Relaxed structures: P63/mmc Ru(10-10) on P3121 BaZnO2(10-10)

7 cells of Ru(10-10) on 2 of BaZnO2(10-10), with [1-216] along [1-21-3]; the film is strained by +1.3% and −3.8% in the plane and +1.0% along its normal. The learned potential PET-MAD placed the film on the substrate, for up to three pairs of terminations. DFT then relaxed up to 6 Å on each side of the interface, with the rest of the substrate held and the rest of the film rigid, and the same atoms of each slab alone.

The interface (Ba24O48Ru70Zn24), relaxed in r2SCAN+rVV10:
166
Lattice="5.8628 6.7012 0 -5.8628 6.7012 0 0 0 44.8" pbc="T T F"
Ba -4.889 6.277 6.813
Ba 0.974 6.277 6.813
O -1.333 6.71 7.297
O 4.53 6.71 7.297
O 2.1 4.282 7.797
O 2.1 10.984 7.797
Zn -2.381 5.579 8.398
Zn 3.482 5.579 8.398
Ba -2.122 8.92 8.44
Ba 3.741 8.92 8.44
O -3.83 7.025 9.016
O 2.033 7.025 9.016
O -1.623 4.763 9.979
O -1.623 11.465 9.979
Ba 1.034 4.463 10.197
Ba 1.034 11.164 10.197
Zn -4.679 7.816 10.537
Zn 1.183 7.816 10.537
O -0.518 1.979 10.561
O -0.518 8.681 10.561
O -3.425 9.187 11.334
O 2.438 9.187 11.334
Zn -1.711 3.363 11.396
Zn -1.711 10.064 11.396
Ba -1.921 6.713 11.757
Ba 3.942 6.713 11.757
O -4.55 6.441 12.006
O 1.313 6.441 12.006
O -0.819 4.189 12.879
O -0.819 10.89 12.879
Ba 0.904 2.234 13.511
Zn 0.501 5.584 13.511
Ba 0.904 8.935 13.511
Zn 0.501 12.286 13.511
O -0.819 6.979 14.143
O 5.044 6.979 14.143
O 1.328 4.746 15.024
O 1.328 11.447 15.024
Ba -1.918 4.467 15.267
Ba -1.918 11.169 15.267
Zn -1.716 7.818 15.616
Zn 4.147 7.818 15.616
O -3.44 8.656 15.657
O 2.423 8.656 15.657
O -0.509 2.512 16.443
O -0.509 9.213 16.443
Zn 1.215 3.351 16.484
Zn 1.215 10.052 16.484
Ba -4.849 6.701 16.833
Ba 1.014 6.701 16.833
O -1.604 6.423 17.075
O 4.259 6.423 17.075
O 2.112 4.189 17.956
O 2.112 10.89 17.956
Zn -2.43 5.584 18.588
Zn 3.432 5.584 18.588
Ba -2.027 8.935 18.588
Ba 3.836 8.935 18.588
O -3.75 6.979 19.221
O 2.112 6.979 19.221
O -1.604 4.746 20.102
O -1.604 11.447 20.102
Ba 1.014 4.467 20.344
Ba 1.014 11.169 20.344
O -0.509 1.955 20.734
Zn -4.647 7.818 20.693
Zn 1.215 7.818 20.693
O -0.509 8.656 20.734
O -3.445 9.236 21.52
Zn -1.699 10.009 21.507
Zn -1.722 3.397 21.556
O 2.457 9.182 21.564
Ba 3.942 6.732 21.757
O -4.645 6.457 22.098
Ba -1.986 6.767 22.083
O 1.424 6.397 22.282
O -0.585 10.724 22.865
O -0.649 4.218 22.968
Ba 0.659 1.975 23.526
Zn 0.461 12.204 23.593
Zn 0.471 5.689 23.783
Ba 1.027 8.937 23.987
O 4.784 6.644 24.228
O -0.797 6.987 24.411
Ba 3.46 4.404 24.607
O -4.073 4.789 24.732
O -3.07 8.666 24.882
Ba -1.651 4.212 25.388
O 1.116 4.971 25.676
Zn 4.248 7.322 25.913
Zn -1.882 7.503 25.901
O 2.842 8.703 25.928
O -0.13 2.041 26.055
Zn 1.789 2.371 26.429
Zn -4.59 5.277 26.446
O -0.664 10.346 26.377
Ru 1.333 5.115 27.588
Ru 2.958 8.872 27.868
Ru 0.49 9.878 27.947
Ru -1.885 10.841 27.878
Ru -0.233 1.325 27.951
Ru -1.146 6.104 28.034
Ru -3.561 7.025 28.022
Ru -3.208 4.565 28.721
Ru 3.456 6.473 28.669
Ru 0.966 7.464 28.711
Ru 1.866 2.875 28.815
Ru -0.652 3.749 28.77
Ru -1.549 8.462 28.758
Ru 0.168 12.352 28.757
Ru 4.316 8.452 30.191
Ru -0.677 10.406 30.248
Ru 2.661 4.673 30.346
Ru 0.175 5.602 30.319
Ru -2.368 6.544 30.277
Ru -4.871 7.548 30.252
Ru 1.821 9.416 30.272
Ru -1.937 4.147 31.019
Ru -4.462 5.12 31.039
Ru 4.755 6.085 31.038
Ru 2.242 7.049 31.037
Ru -0.276 7.994 31.032
Ru 0.562 3.209 31.064
Ru -2.781 8.954 31.069
Ru -0.272 1.294 32.624
Ru 1.407 5.132 32.632
Ru -1.11 6.078 32.612
Ru -3.62 7.036 32.63
Ru 3.083 8.957 32.617
Ru 0.556 9.911 32.607
Ru -1.939 10.873 32.611
Ru 1.824 2.733 33.413
Ru -0.689 3.691 33.413
Ru -3.201 4.648 33.413
Ru 3.499 6.562 33.413
Ru 0.986 7.52 33.413
Ru -1.526 8.477 33.413
Ru 0.149 12.306 33.413
Ru -1.527 1.775 34.991
Ru 2.661 4.647 34.991
Ru 0.148 5.605 34.991
Ru -2.365 6.562 34.991
Ru -4.877 7.519 34.991
Ru 1.823 9.434 34.991
Ru -0.69 10.391 34.991
Ru 0.566 3.21 35.777
Ru -1.946 4.167 35.777
Ru -4.459 5.124 35.777
Ru 4.754 6.082 35.777
Ru 2.241 7.039 35.777
Ru -0.271 7.996 35.777
Ru -2.784 8.954 35.777
Ru -0.274 1.295 37.304
Ru 1.401 5.125 37.304
Ru -1.112 6.082 37.304
Ru -3.624 7.039 37.304
Ru 3.076 8.954 37.304
Ru 0.563 9.911 37.304
Ru -1.949 10.868 37.304
Ru 1.821 2.731 38.004
Ru -0.691 3.688 38.004
Ru -3.204 4.646 38.004
Ru 3.496 6.56 38.004
Ru 0.984 7.518 38.004
Ru -1.529 8.475 38.004
Ru 0.146 12.304 38.004

The strained slab of P63/mmc Ru(10-10) alone (Ru70), relaxed in r2SCAN+rVV10:
70
Lattice="5.8628 6.7012 0 -5.8628 6.7012 0 0 0 23.04" pbc="T T F"
Ru -0.27 1.262 6.492
Ru 1.405 5.092 6.492
Ru -1.107 6.049 6.492
Ru -3.62 7.006 6.492
Ru 3.08 8.921 6.492
Ru 0.568 9.878 6.492
Ru -1.945 10.836 6.492
Ru 1.824 2.699 7.237
Ru -0.688 3.656 7.237
Ru -3.201 4.614 7.237
Ru 3.499 6.528 7.237
Ru 0.987 7.486 7.237
Ru -1.526 8.443 7.237
Ru 0.149 12.272 7.237
Ru 2.662 4.614 8.763
Ru 0.149 5.571 8.763
Ru -2.363 6.528 8.763
Ru -4.876 7.486 8.764
Ru 4.337 8.443 8.764
Ru 1.824 9.4 8.764
Ru -0.688 10.357 8.763
Ru 0.568 3.177 9.551
Ru -1.945 4.135 9.551
Ru 4.755 6.049 9.551
Ru 2.243 7.006 9.551
Ru -0.27 7.964 9.551
Ru -2.783 8.921 9.551
Ru 1.405 11.793 9.551
Ru -0.27 1.263 11.124
Ru 1.405 5.092 11.124
Ru -1.107 6.049 11.124
Ru -3.62 7.007 11.124
Ru 3.08 8.921 11.124
Ru 0.568 9.879 11.124
Ru -1.945 10.836 11.124
Ru 1.824 2.699 11.91
Ru -0.688 3.656 11.91
Ru -3.201 4.613 11.91
Ru 3.499 6.528 11.91
Ru 0.987 7.485 11.91
Ru -1.526 8.443 11.91
Ru 0.149 12.272 11.91
Ru 2.661 4.613 13.488
Ru 0.148 5.57 13.488
Ru -2.364 6.528 13.488
Ru -4.877 7.485 13.488
Ru 4.336 8.442 13.488
Ru 1.823 9.399 13.488
Ru -0.689 10.357 13.488
Ru 0.567 3.175 14.274
Ru -1.946 4.133 14.274
Ru 4.754 6.048 14.274
Ru 2.242 7.005 14.274
Ru -0.271 7.962 14.274
Ru -2.783 8.919 14.274
Ru 1.404 11.791 14.274
Ru -0.274 1.261 15.801
Ru 1.401 5.09 15.801
Ru -1.111 6.048 15.801
Ru -3.624 7.005 15.801
Ru 3.076 8.92 15.801
Ru 0.564 9.877 15.801
Ru -1.949 10.834 15.801
Ru 1.822 2.697 16.501
Ru -0.691 3.654 16.501
Ru -3.204 4.611 16.501
Ru 3.497 6.526 16.501
Ru 0.984 7.483 16.501
Ru -1.529 8.441 16.501
Ru 0.146 12.27 16.501

The interface (Ba24O48Ru70Zn24), relaxed in r2SCAN+rVV10:
166
Lattice="5.8628 6.7012 0 -5.8628 6.7012 0 0 0 44.8" pbc="T T F"
Ba 0.861 4.152 6.963
O -1.633 4.737 7.002
Ba 0.861 10.853 6.963
O -1.633 11.438 7.002
O -0.451 1.936 7.662
O -0.451 8.637 7.662
Zn -4.771 7.705 7.932
Zn 1.092 7.705 7.932
Zn -1.804 3.288 8.236
Zn -1.804 9.989 8.236
O -3.445 8.991 8.42
O 2.418 8.991 8.42
Ba -1.902 6.571 8.63
Ba 3.96 6.571 8.63
O -4.562 6.035 8.741
O 1.3 6.035 8.741
O -0.915 4.135 9.877
O -0.915 10.836 9.877
Zn 0.445 5.524 10.431
Zn 0.445 12.225 10.431
Ba 0.842 2.341 10.569
Ba 0.842 9.042 10.569
O -0.734 6.978 11.123
O 5.129 6.978 11.123
O 1.328 4.746 11.976
O 1.328 11.447 11.976
Ba -1.918 4.467 12.219
Ba -1.918 11.169 12.219
Zn -1.716 7.818 12.568
Zn 4.147 7.818 12.568
O -3.44 8.656 12.609
O 2.423 8.656 12.609
O -0.509 2.512 13.395
Zn 1.215 3.351 13.435
O -0.509 9.213 13.395
Zn 1.215 10.052 13.435
Ba -4.849 6.701 13.785
Ba 1.014 6.701 13.785
O -1.604 6.423 14.027
O 4.259 6.423 14.027
O 2.112 4.189 14.908
O 2.112 10.89 14.908
Zn -2.43 5.584 15.54
Zn 3.432 5.584 15.54
Ba -2.027 8.935 15.54
Ba 3.836 8.935 15.54
O -3.75 6.979 16.173
O 2.112 6.979 16.173
O -1.604 4.746 17.054
O -1.604 11.447 17.054
Ba 1.014 4.467 17.296
Ba 1.014 11.169 17.296
Zn -4.647 7.818 17.645
Zn 1.215 7.818 17.645
O -0.509 1.955 17.686
O -0.509 8.656 17.686
Zn -1.716 3.351 18.513
O -3.44 9.213 18.472
O 2.423 9.213 18.472
Zn -1.716 10.052 18.513
Ba -1.918 6.701 18.862
Ba 3.945 6.701 18.862
O -4.535 6.423 19.104
O 1.328 6.423 19.104
O -0.819 4.189 19.985
O -0.819 10.89 19.985
Ba 0.904 2.234 20.618
Zn 0.501 5.584 20.618
Ba 0.904 8.935 20.618
Zn 0.501 12.286 20.618
O -0.896 7.011 21.177
O 5.019 6.903 21.294
O 1.306 11.375 22.05
Ba 3.937 4.538 22.338
Ba -1.966 4.638 22.301
O 1.298 4.954 22.272
Zn 4.032 7.787 22.662
Zn -1.609 7.93 22.673
O 2.324 8.525 22.843
O -3.394 8.842 22.849
O -0.473 2.495 23.094
Zn 1.112 3.484 23.533
O -0.52 9.348 23.543
Zn 1.257 10.012 23.666
Ba -4.889 6.613 23.802
O -1.678 6.644 24.176
O 4.165 6.407 24.337
Ba 1.05 6.772 24.48
O -3.361 4.403 24.591
Ba -1.552 2.647 25.354
Ba -2.413 8.936 25.382
O 1.296 4.08 25.46
Zn -2.381 5.633 25.675
Zn 4.178 5.854 26.165
O -4.714 7.322 26.299
O 1.755 8.68 26.285
Ru 1.305 4.371 27.426
Ru -0.189 0.66 27.805
Ru -1.122 5.464 27.844
Ru -3.608 6.495 27.792
Ru 2.984 8.271 27.832
Ru 0.588 9.234 27.751
Ru -1.87 10.318 27.877
Ru 1.863 2.221 28.619
Ru -0.66 3.076 28.598
Ru -3.175 4.077 28.602
Ru 3.458 5.955 28.613
Ru 0.948 6.735 28.575
Ru -1.5 7.873 28.596
Ru 0.219 11.627 28.576
Ru -2.348 5.94 30.146
Ru -4.873 6.901 30.127
Ru 4.351 7.836 30.14
Ru 1.811 8.795 30.104
Ru 2.673 4.039 30.186
Ru 0.166 4.962 30.191
Ru -0.684 9.772 30.171
Ru 0.572 2.58 30.92
Ru -1.94 3.536 30.901
Ru 4.768 5.458 30.914
Ru 2.25 6.422 30.92
Ru -0.263 7.367 30.908
Ru -2.772 8.323 30.904
Ru 1.417 11.198 30.9
Ru -0.256 0.668 32.487
Ru 1.416 4.499 32.489
Ru -1.094 5.454 32.483
Ru -3.612 6.414 32.473
Ru 3.083 8.331 32.482
Ru 0.58 9.286 32.475
Ru -1.945 10.244 32.477
Ru 1.833 2.105 33.279
Ru -0.679 3.062 33.279
Ru -3.192 4.02 33.279
Ru 3.508 5.934 33.279
Ru 0.996 6.892 33.279
Ru -1.517 7.849 33.279
Ru 0.158 11.678 33.279
Ru 2.67 4.019 34.856
Ru 0.157 4.977 34.856
Ru -2.355 5.934 34.856
Ru -4.868 6.891 34.856
Ru 4.345 7.848 34.856
Ru 1.832 8.806 34.856
Ru -0.68 9.763 34.856
Ru 0.576 2.582 35.642
Ru -1.937 3.539 35.642
Ru 4.763 5.454 35.642
Ru 2.251 6.411 35.642
Ru -0.262 7.368 35.642
Ru -2.774 8.326 35.642
Ru 1.413 11.198 35.642
Ru -0.265 0.667 37.169
Ru 1.41 4.497 37.169
Ru -1.102 5.454 37.169
Ru -3.615 6.411 37.169
Ru 3.085 8.326 37.169
Ru 0.573 9.283 37.169
Ru -1.94 10.241 37.169
Ru 1.83 2.103 37.869
Ru -0.682 3.06 37.869
Ru -3.195 4.018 37.869
Ru 3.506 5.932 37.869
Ru 0.993 6.89 37.869
Ru -1.52 7.847 37.869
Ru 0.155 11.676 37.869

The interface (Ba24O48Ru70Zn24), relaxed in r2SCAN+rVV10:
166
Lattice="5.8628 6.7012 0 -5.8628 6.7012 0 0 0 44.8" pbc="T T F"
O -0.645 1.656 6.752
O -0.645 8.357 6.752
Zn 1.134 1.402 7.027
Zn 1.134 8.104 7.027
Zn -1.572 2.989 7.683
O -3.348 9.137 7.729
O 2.515 9.137 7.729
Zn -1.572 9.69 7.683
Ba -1.966 6.457 7.849
Ba 3.896 6.457 7.849
O -4.465 6.549 8.242
O 1.398 6.549 8.242
O -0.884 4.204 8.941
O -0.884 10.905 8.941
Zn 0.502 5.571 9.581
Zn 0.502 12.272 9.581
Ba 0.913 2.254 9.788
Ba 0.913 8.955 9.788
O -0.903 6.934 10.271
O 4.96 6.934 10.271
O 1.249 4.733 11.167
O 1.249 11.434 11.167
Ba -1.923 4.493 11.394
Ba -1.922 11.194 11.394
Zn -1.716 7.811 11.766
Zn 4.146 7.811 11.766
O -3.44 8.656 11.829
O 2.423 8.656 11.829
O -0.509 2.512 12.616
O -0.509 9.213 12.616
Zn 1.215 3.351 12.656
Zn 1.215 10.052 12.656
Ba -4.849 6.701 13.005
Ba 1.014 6.701 13.005
O -1.604 6.423 13.248
O 4.259 6.423 13.248
O 2.112 4.189 14.129
O 2.112 10.89 14.129
Zn -2.43 5.584 14.761
Zn 3.432 5.584 14.761
Ba -2.027 8.935 14.761
Ba 3.836 8.935 14.761
O -3.75 6.979 15.393
O 2.112 6.979 15.393
O -1.604 4.746 16.274
O -1.604 11.447 16.274
Ba 1.014 4.467 16.517
Ba 1.014 11.169 16.517
O -0.509 1.955 16.907
Zn -4.647 7.818 16.866
Zn 1.215 7.818 16.866
O -0.509 8.656 16.907
Zn -1.716 3.351 17.734
O -3.44 9.213 17.693
O 2.423 9.213 17.693
Zn -1.716 10.052 17.734
Ba -1.918 6.701 18.083
Ba 3.945 6.701 18.083
O -4.535 6.423 18.325
O 1.328 6.423 18.325
O -0.819 4.189 19.206
O -0.819 10.89 19.206
Ba 0.904 2.234 19.838
Zn 0.501 5.584 19.838
Ba 0.904 8.935 19.838
Zn 0.501 12.286 19.838
O -0.819 6.979 20.471
O 5.044 6.979 20.471
O 1.421 4.631 21.202
O 1.371 11.425 21.324
Ba -1.813 11.059 21.616
Ba -1.835 4.451 21.681
O 2.616 8.708 21.76
Zn 4.272 7.774 22.029
O -3.344 8.667 22.073
Zn -1.628 7.818 22.245
Zn 1.26 3.384 22.744
Ba 1.18 6.78 22.692
Zn 1.401 9.961 22.711
O -0.398 2.445 22.831
O -0.35 9.209 22.902
Ba -4.711 6.669 23.061
O 4.483 6.272 23.384
O -1.618 6.428 23.733
O -3.453 4.084 24.122
O 1.88 4.449 24.2
Zn 3.253 5.788 24.793
O 2.161 7.393 24.894
Ba -1.786 2.174 25.102
Zn -2.675 5.524 25.196
Ba -3.137 9.094 25.534
Ba 0.313 10.715 25.61
Ba 0.267 6.076 25.772
O -4.226 6.565 25.81
O 3.777 4.886 26.422
O -1.833 4.418 26.745
Ru -4.349 6.703 27.864
Ru -0.223 3.826 28.056
Ru 2.382 4.748 28.061
Ru 4.733 5.797 28.058
Ru -1.79 7.725 28.129
Ru 0.64 8.645 28.146
Ru 3.147 9.593 28.095
Ru -0.549 1.403 28.823
Ru 1.875 2.389 28.841
Ru -2.268 5.308 28.764
Ru 2.701 7.239 28.843
Ru 1.043 11.083 28.846
Ru 0.282 6.242 28.89
Ru -1.41 10.068 28.867
Ru -3.121 7.184 30.342
Ru -1.44 3.364 30.371
Ru 1.063 4.316 30.369
Ru 3.567 5.305 30.361
Ru -0.606 8.149 30.402
Ru 1.919 9.141 30.388
Ru 0.232 12.947 30.377
Ru -3.542 4.825 31.132
Ru -1.028 5.756 31.135
Ru 4.012 7.678 31.14
Ru -2.708 9.598 31.137
Ru 0.653 1.928 31.155
Ru 1.49 6.725 31.168
Ru -0.185 10.557 31.159
Ru -0.194 3.855 32.727
Ru 2.322 4.807 32.723
Ru 4.834 5.769 32.715
Ru -4.367 6.722 32.724
Ru -1.866 7.678 32.715
Ru 0.647 8.643 32.736
Ru 3.164 9.597 32.717
Ru -0.607 1.46 33.513
Ru 1.905 2.417 33.513
Ru -2.282 5.289 33.513
Ru 0.23 6.246 33.513
Ru 2.743 7.203 33.513
Ru -1.445 10.075 33.513
Ru 1.068 11.033 33.513
Ru -1.444 3.374 35.09
Ru 1.069 4.331 35.09
Ru 3.581 5.288 35.09
Ru -3.119 7.203 35.09
Ru -0.607 8.16 35.09
Ru 1.906 9.117 35.09
Ru 0.231 12.947 35.09
Ru 0.65 1.936 35.877
Ru -3.537 4.808 35.877
Ru -1.025 5.765 35.877
Ru 1.488 6.723 35.877
Ru 4 7.68 35.877
Ru -2.7 9.595 35.877
Ru -0.187 10.552 35.877
Ru -0.184 3.851 37.404
Ru 2.328 4.808 37.404
Ru 4.841 5.766 37.404
Ru -4.372 6.723 37.404
Ru -1.859 7.68 37.404
Ru 0.653 8.638 37.404
Ru 3.166 9.595 37.404
Ru -0.605 1.457 38.103
Ru 1.908 2.415 38.103
Ru -2.28 5.287 38.103
Ru 0.233 6.244 38.103
Ru 2.745 7.201 38.103
Ru -1.442 10.073 38.103
Ru 1.071 11.03 38.103
